Relaxed structures: Pm-3m LaZn(100) on C2/m Ga2O3(100)

5 cells of LaZn(100) on 4 of Ga2O3(100), with [02-1] along [021]; the film is strained by +2.9% and −1.7% in the plane and −0.8% along its normal. The learned potential PET-MAD placed the film on the substrate, for up to three pairs of terminations. DFT then relaxed up to 6 Å on each side of the interface, with the rest of the substrate held and the rest of the film rigid, and the same atoms of each slab alone.

The interface (64 Ga, 20 La, 96 O and 20 Zn atoms), relaxed in r2SCAN+rVV10:
200
Lattice="6.0793 5.807 0 -6.0793 5.807 0 0 0 50.4" pbc="T T F"
O -4.56 4.522 6.791
O -1.52 4.522 6.791
O 1.52 4.522 6.791
O 4.559 4.522 6.791
O -4.562 7.026 6.773
O -1.522 7.026 6.773
O 1.518 7.026 6.773
O 4.557 7.026 6.773
Ga -3.042 5.777 7.05
Ga -0.002 5.777 7.05
Ga 3.038 5.777 7.05
Ga -0.002 11.584 7.05
Ga -1.52 2.866 7.65
Ga 1.519 2.866 7.65
Ga -1.52 8.673 7.65
Ga 1.519 8.673 7.65
O 0 2.854 8.712
O -3.04 8.661 8.712
O 0 8.661 8.712
O 3.039 8.661 8.712
O -3.04 5.8 8.94
O 0 5.8 8.94
O 3.04 5.8 8.94
O 0 11.607 8.94
Ga -4.559 5.769 9.955
Ga -1.52 5.769 9.955
Ga 1.52 5.769 9.955
Ga 4.559 5.769 9.955
Ga -3.042 2.958 10.661
Ga -0.002 2.958 10.661
Ga 3.038 2.958 10.661
Ga -0.002 8.765 10.661
O -1.522 4.153 10.796
O 1.518 4.153 10.796
O -1.522 9.96 10.796
O 1.518 9.96 10.796
O -1.521 1.573 10.866
O 1.519 1.573 10.866
O -1.521 7.38 10.866
O 1.519 7.38 10.866
O 0 2.749 12.684
O -3.04 8.556 12.684
O 0 8.556 12.684
O 3.04 8.556 12.684
O 0 0.141 12.773
O -3.04 5.948 12.773
O 0 5.948 12.773
O 3.04 5.948 12.773
Ga -4.559 7.16 12.852
Ga -1.52 7.16 12.852
Ga 1.52 7.16 12.852
Ga 4.559 7.16 12.852
Ga -3.04 4.341 13.66
Ga 0 4.341 13.66
Ga 3.04 4.341 13.66
Ga 0 10.148 13.66
O -1.52 4.299 14.699
O 1.52 4.299 14.699
O -1.52 10.106 14.699
O 1.52 10.106 14.699
O -1.52 1.485 14.783
O 1.52 1.485 14.783
O -1.52 7.292 14.783
O 1.52 7.292 14.783
Ga 0 1.442 15.822
Ga -3.04 7.249 15.822
Ga 0 7.249 15.822
Ga 3.04 7.249 15.822
Ga -4.559 4.431 16.629
Ga -1.52 4.431 16.629
Ga 1.52 4.431 16.629
Ga 4.559 4.431 16.629
O -3.04 5.643 16.709
O 0 5.643 16.709
O 3.04 5.643 16.709
O 0 11.45 16.709
O -3.04 3.035 16.797
O 0 3.035 16.797
O 3.04 3.035 16.797
O 0 8.842 16.797
O -1.52 4.206 18.626
O 1.52 4.206 18.626
O -1.52 10.013 18.626
O 1.52 10.013 18.626
O -1.52 1.599 18.714
O 1.52 1.599 18.714
O -1.52 7.405 18.714
O 1.52 7.405 18.714
Ga 0 2.811 18.794
Ga -3.04 8.618 18.794
Ga 0 8.618 18.794
Ga 3.04 8.618 18.794
Ga -4.559 5.799 19.602
Ga -1.52 5.799 19.602
Ga 1.52 5.799 19.602
Ga 4.559 5.799 19.602
O -3.04 5.756 20.64
O 0 5.756 20.64
O 3.04 5.756 20.64
O 0 11.563 20.64
O -3.04 2.943 20.724
O 0 2.943 20.724
O 3.04 2.943 20.724
O 0 8.749 20.724
Ga -1.52 2.9 21.763
Ga 1.52 2.9 21.763
Ga -1.52 8.707 21.763
Ga 1.52 8.707 21.763
Ga 0 0.081 22.571
Ga -3.04 5.888 22.571
Ga 0 5.888 22.571
Ga 3.04 5.888 22.571
O -4.559 4.492 22.739
O -1.52 4.492 22.739
O 1.52 4.492 22.739
O 4.559 4.492 22.739
O -4.559 7.1 22.651
O -1.52 7.1 22.651
O 1.52 7.1 22.651
O 4.559 7.1 22.651
O 3.007 5.623 24.533
O -3.031 3.128 24.622
O -3.018 5.707 24.606
O -0.018 5.674 24.579
O 0.008 8.868 24.635
O 0.022 11.465 24.55
O 3.013 3.034 24.709
O -0.007 3.098 24.663
Ga -1.533 10.036 24.708
Ga 1.519 10.104 24.722
Ga -1.514 4.323 24.77
Ga 1.512 4.266 24.759
Ga 2.983 7.277 25.348
Ga 0.049 1.465 25.466
Ga -0.063 7.271 25.54
Ga -3.017 7.258 25.668
O 4.515 7.205 26.33
O 1.525 7.204 26.459
O 4.551 4.351 26.614
O -4.596 7.211 26.637
O -4.525 4.418 26.66
O -1.485 7.346 26.71
O 1.478 4.315 26.757
O -1.492 4.533 26.765
Ga 0.006 10.246 27.619
Ga 3.05 4.218 27.701
Ga -3.029 4.321 27.75
Ga -0.013 4.288 27.871
Ga 4.38 7.162 28.166
Ga 1.553 7.063 28.372
O -0.382 2.599 28.534
O 2.977 8.416 28.485
Ga 1.235 1.394 28.614
O 3.101 5.836 28.638
O 5.783 5.943 28.634
Ga -1.042 7.53 28.797
O -2.564 8.945 29.101
O 0.108 9.205 29.124
O -3.221 5.146 29.372
O 0.465 4.658 29.608
La 4.518 4.759 30.589
La 2.027 9.286 30.733
La -0.209 2.82 31.017
La -3.041 6.997 30.959
La 0.738 6.23 31.144
Zn 3.501 7.096 32.633
Zn -5.503 5.926 32.718
Zn 2.227 3.833 32.902
Zn -0.6 8.548 32.924
Zn -1.691 4.882 32.979
La -0.35 2.558 34.63
La 1.995 9.483 34.594
La 0.811 6.143 34.651
La -2.919 7.231 34.671
La 4.43 4.99 34.784
Zn 2.007 3.765 36.502
Zn -1.64 4.927 36.502
Zn -5.288 6.088 36.502
Zn 3.223 7.25 36.502
Zn -0.424 8.411 36.502
La -0.424 2.604 38.355
La 4.439 4.927 38.355
La 0.792 6.088 38.355
La -2.856 7.25 38.355
La 2.007 9.572 38.355
Zn 2.015 3.766 40.205
Zn -1.632 4.928 40.205
Zn -5.28 6.089 40.205
Zn 3.231 7.25 40.205
Zn -0.416 8.412 40.205
La -0.423 2.595 42.053
La 4.441 4.918 42.053
La 0.793 6.08 42.053
La -2.854 7.241 42.053
La 2.009 9.564 42.053
Zn 2.013 3.756 43.694
Zn -1.635 4.918 43.694
Zn -5.283 6.079 43.694
Zn 3.228 7.241 43.694
Zn -0.419 8.402 43.694

The strained slab of Pm-3m LaZn(100) alone (20 La and 20 Zn atoms), relaxed in r2SCAN+rVV10:
40
Lattice="6.0793 5.807 0 -6.0793 5.807 0 0 0 25.6" pbc="T T F"
La -0.667 2.645 6.562
La 4.198 4.967 6.564
La 0.554 6.131 6.567
La -3.096 7.289 6.556
La 1.766 9.615 6.565
Zn 1.768 3.801 8.176
Zn -1.88 4.968 8.178
Zn -5.527 6.131 8.177
Zn 2.987 7.291 8.181
Zn -0.669 8.449 8.177
La -0.663 2.645 10.026
La 4.2 4.966 10.025
La 0.553 6.127 10.026
La -3.095 7.289 10.025
La 1.767 9.613 10.023
Zn 1.767 3.808 11.86
Zn -1.88 4.969 11.86
Zn -5.528 6.13 11.86
Zn 2.983 7.292 11.86
Zn -0.665 8.453 11.86
La -0.665 2.646 13.712
La 4.199 4.969 13.712
La 0.551 6.13 13.712
La -3.096 7.292 13.712
La 1.767 9.615 13.712
Zn 1.775 3.808 15.562
Zn -1.873 4.97 15.562
Zn -5.52 6.131 15.562
Zn 2.991 7.293 15.562
Zn -0.657 8.454 15.562
La -0.663 2.638 17.41
La 4.201 4.961 17.41
La 0.553 6.122 17.41
La -3.094 7.283 17.41
La 1.769 9.606 17.41
Zn 1.772 3.799 19.051
Zn -1.875 4.96 19.051
Zn -5.523 6.122 19.051
Zn 2.988 7.283 19.051
Zn -0.659 8.444 19.051

The interface (64 Ga, 20 La, 96 O and 20 Zn atoms), relaxed in r2SCAN+rVV10:
200
Lattice="6.0793 5.807 0 -6.0793 5.807 0 0 0 50.4" pbc="T T F"
O -4.562 7.026 7.036
O -1.522 7.026 7.036
O 1.518 7.026 7.036
O 4.557 7.026 7.036
O -4.56 4.522 7.054
O -1.52 4.522 7.054
O 1.52 4.522 7.054
O 4.559 4.522 7.054
Ga -3.042 5.777 7.313
Ga -0.002 5.777 7.313
Ga 3.038 5.777 7.313
Ga -0.002 11.584 7.313
Ga -1.52 2.866 7.914
Ga 1.519 2.866 7.914
Ga -1.52 8.673 7.914
Ga 1.519 8.673 7.914
O 0 2.854 8.976
O -3.04 8.661 8.976
O 0 8.661 8.976
O 3.039 8.661 8.976
O -3.04 5.8 9.204
O 0 5.8 9.204
O 3.04 5.8 9.204
O 0 11.607 9.204
Ga -4.559 5.769 10.218
Ga -1.52 5.769 10.218
Ga 1.52 5.769 10.218
Ga 4.559 5.769 10.218
Ga -3.042 2.958 10.924
Ga -0.002 2.958 10.924
Ga 3.038 2.958 10.924
Ga -0.002 8.765 10.924
O -1.521 1.573 11.129
O 1.519 1.573 11.129
O -1.522 4.153 11.059
O 1.518 4.153 11.059
O -1.521 7.38 11.129
O 1.519 7.38 11.129
O -1.522 9.96 11.059
O 1.518 9.96 11.059
O 0 2.749 12.948
O -3.04 8.556 12.948
O 0 8.556 12.948
O 3.04 8.556 12.948
O 0 0.141 13.036
O -3.04 5.948 13.036
O 0 5.948 13.036
O 3.04 5.948 13.036
Ga -4.559 7.16 13.116
Ga -1.52 7.16 13.116
Ga 1.52 7.16 13.116
Ga 4.559 7.16 13.116
Ga -3.04 4.341 13.923
Ga 0 4.341 13.923
Ga 3.04 4.341 13.923
Ga 0 10.148 13.923
O -1.52 1.485 15.046
O 1.52 1.485 15.046
O -1.52 4.299 14.962
O 1.52 4.299 14.962
O -1.52 7.292 15.046
O 1.52 7.292 15.046
O -1.52 10.106 14.962
O 1.52 10.106 14.962
Ga 0 1.442 16.085
Ga -3.04 7.249 16.085
Ga 0 7.249 16.085
Ga 3.04 7.249 16.085
Ga -4.559 4.431 16.892
Ga -1.52 4.431 16.892
Ga 1.52 4.431 16.892
Ga 4.559 4.431 16.892
O -3.04 5.643 16.972
O 0 5.643 16.972
O 3.04 5.643 16.972
O 0 11.45 16.972
O -3.04 3.035 17.061
O 0 3.035 17.061
O 3.04 3.035 17.061
O 0 8.842 17.061
O -1.52 4.206 18.889
O 1.52 4.206 18.889
O -1.52 10.013 18.889
O 1.52 10.013 18.889
O -1.52 1.599 18.977
O 1.52 1.599 18.977
O -1.52 7.405 18.977
O 1.52 7.405 18.977
Ga 0 2.811 19.057
Ga -3.04 8.618 19.057
Ga 0 8.618 19.057
Ga 3.04 8.618 19.057
Ga -4.559 5.799 19.865
Ga -1.52 5.799 19.865
Ga 1.52 5.799 19.865
Ga 4.559 5.799 19.865
O -3.04 5.756 20.904
O 0 5.756 20.904
O 3.04 5.756 20.904
O 0 11.563 20.904
O -3.04 2.943 20.987
O 0 2.943 20.987
O 3.04 2.943 20.987
O 0 8.749 20.987
Ga -1.52 2.9 22.026
Ga 1.52 2.9 22.026
Ga -1.52 8.707 22.026
Ga 1.52 8.707 22.026
Ga 0 0.081 22.834
Ga -3.04 5.888 22.834
Ga 0 5.888 22.834
Ga 3.04 5.888 22.834
O -4.559 7.1 22.914
O -1.52 7.1 22.914
O 1.52 7.1 22.914
O 4.559 7.1 22.914
O -4.559 4.492 23.002
O -1.52 4.492 23.002
O 1.52 4.492 23.002
O 4.559 4.492 23.002
O -3.022 5.664 24.831
O 3.03 5.669 24.834
O -0.01 11.447 24.817
O -3.054 3.042 24.899
O 3.059 3.048 24.874
O 0.004 3.074 24.876
O 0.011 5.689 24.861
Ga -1.524 4.262 24.962
Ga 1.537 4.268 24.98
O -0.006 8.825 24.957
Ga 1.507 10.04 24.97
Ga -1.52 10.052 24.993
Ga -0.01 1.453 25.714
Ga -2.965 7.265 25.785
Ga 2.975 7.257 25.819
Ga 0.022 7.243 25.928
O 1.53 1.47 26.717
O 4.554 7.241 26.764
O 4.527 4.343 26.935
O -1.517 4.377 26.869
O 1.563 4.377 26.906
O -1.522 7.283 26.949
O 1.494 10.152 26.886
O 1.542 7.246 26.986
Ga 0.01 4.332 27.87
Ga -3.049 4.397 27.873
Ga -0.012 10.076 27.923
Ga 3.037 4.397 28.007
Ga -4.548 7.261 28.588
O 0.032 0.151 28.74
Ga -1.521 1.485 28.652
O 0.02 2.709 28.795
O -3.123 6.003 28.781
O -2.944 2.865 28.924
O 0.009 5.856 28.894
O 3.185 5.96 29.02
Ga -1.528 7.19 28.965
O 2.845 2.873 29.086
Ga 1.586 7.22 29.091
O -0.059 8.629 29.076
Zn 5.934 5.796 30.73
Zn -2.872 3.745 30.928
Zn 0.317 5.372 30.946
Zn -0.349 2.626 31.018
Zn -2.158 6.276 31.332
La 2.672 3.206 31.596
La 0.064 8.518 31.665
La 3.319 6.603 32.143
La -4.69 5.625 33.114
La -1.146 4.318 33.283
Zn -2.199 7.268 34.044
Zn -1.398 9.943 34.317
Zn 1.357 5.757 34.395
Zn 2.236 8.623 34.355
Zn -0.075 1.929 34.683
La 2.403 3.149 36.343
La -1.245 4.31 36.343
La -4.892 5.471 36.343
La 3.619 6.633 36.343
La -0.029 7.794 36.343
Zn -0.029 1.987 38.196
Zn 1.187 5.471 38.196
Zn -2.46 6.633 38.196
Zn 2.403 8.956 38.196
Zn -1.245 10.117 38.196
La 2.402 3.146 39.978
La -1.246 4.307 39.978
La -4.893 5.468 39.978
La 3.618 6.63 39.978
La -0.03 7.791 39.978
Zn -0.027 1.98 41.896
Zn 1.189 5.464 41.896
Zn -2.459 6.625 41.896
Zn 2.405 8.948 41.896
Zn -1.243 10.11 41.896
La 2.401 3.134 43.533
La -1.246 4.295 43.533
La -4.894 5.456 43.533
La 3.617 6.618 43.533
La -0.031 7.779 43.533

The strained slab of Pm-3m LaZn(100) alone (20 La and 20 Zn atoms), relaxed in r2SCAN+rVV10:
40
Lattice="6.0793 5.807 0 -6.0793 5.807 0 0 0 25.92" pbc="T T F"
Zn 0.012 2.167 6.438
Zn 0.958 6.082 6.67
Zn -1.89 7.137 6.652
Zn 1.922 8.8 6.655
Zn -0.931 9.857 6.667
La 2.354 3.422 8.23
La -1.314 4.4 8.203
La -4.738 5.735 8.198
La 3.754 6.709 8.229
La 0.013 7.972 8.723
Zn 0.014 2.163 10.142
Zn -3.543 3.407 10.231
Zn 1.271 5.551 10.247
Zn -2.512 6.728 10.23
Zn -1.245 10.39 10.249
La 2.444 3.325 12.1
La -1.203 4.487 12.1
La -4.851 5.648 12.1
La 3.66 6.81 12.1
La 0.013 7.971 12.1
Zn 0.012 2.164 13.953
Zn 1.228 5.648 13.953
Zn -2.419 6.81 13.953
Zn 2.444 9.132 13.953
Zn -1.203 10.294 13.953
La 2.443 3.322 15.735
La -1.205 4.484 15.735
La -4.852 5.645 15.735
La 3.659 6.806 15.735
La 0.011 7.968 15.735
Zn 0.014 2.156 17.653
Zn 1.23 5.641 17.653
Zn -2.417 6.802 17.653
Zn 2.446 9.125 17.653
Zn -1.202 10.286 17.653
La 2.442 3.31 19.29
La -1.205 4.472 19.29
La -4.853 5.633 19.29
La 3.658 6.794 19.29
La 0.011 7.956 19.29
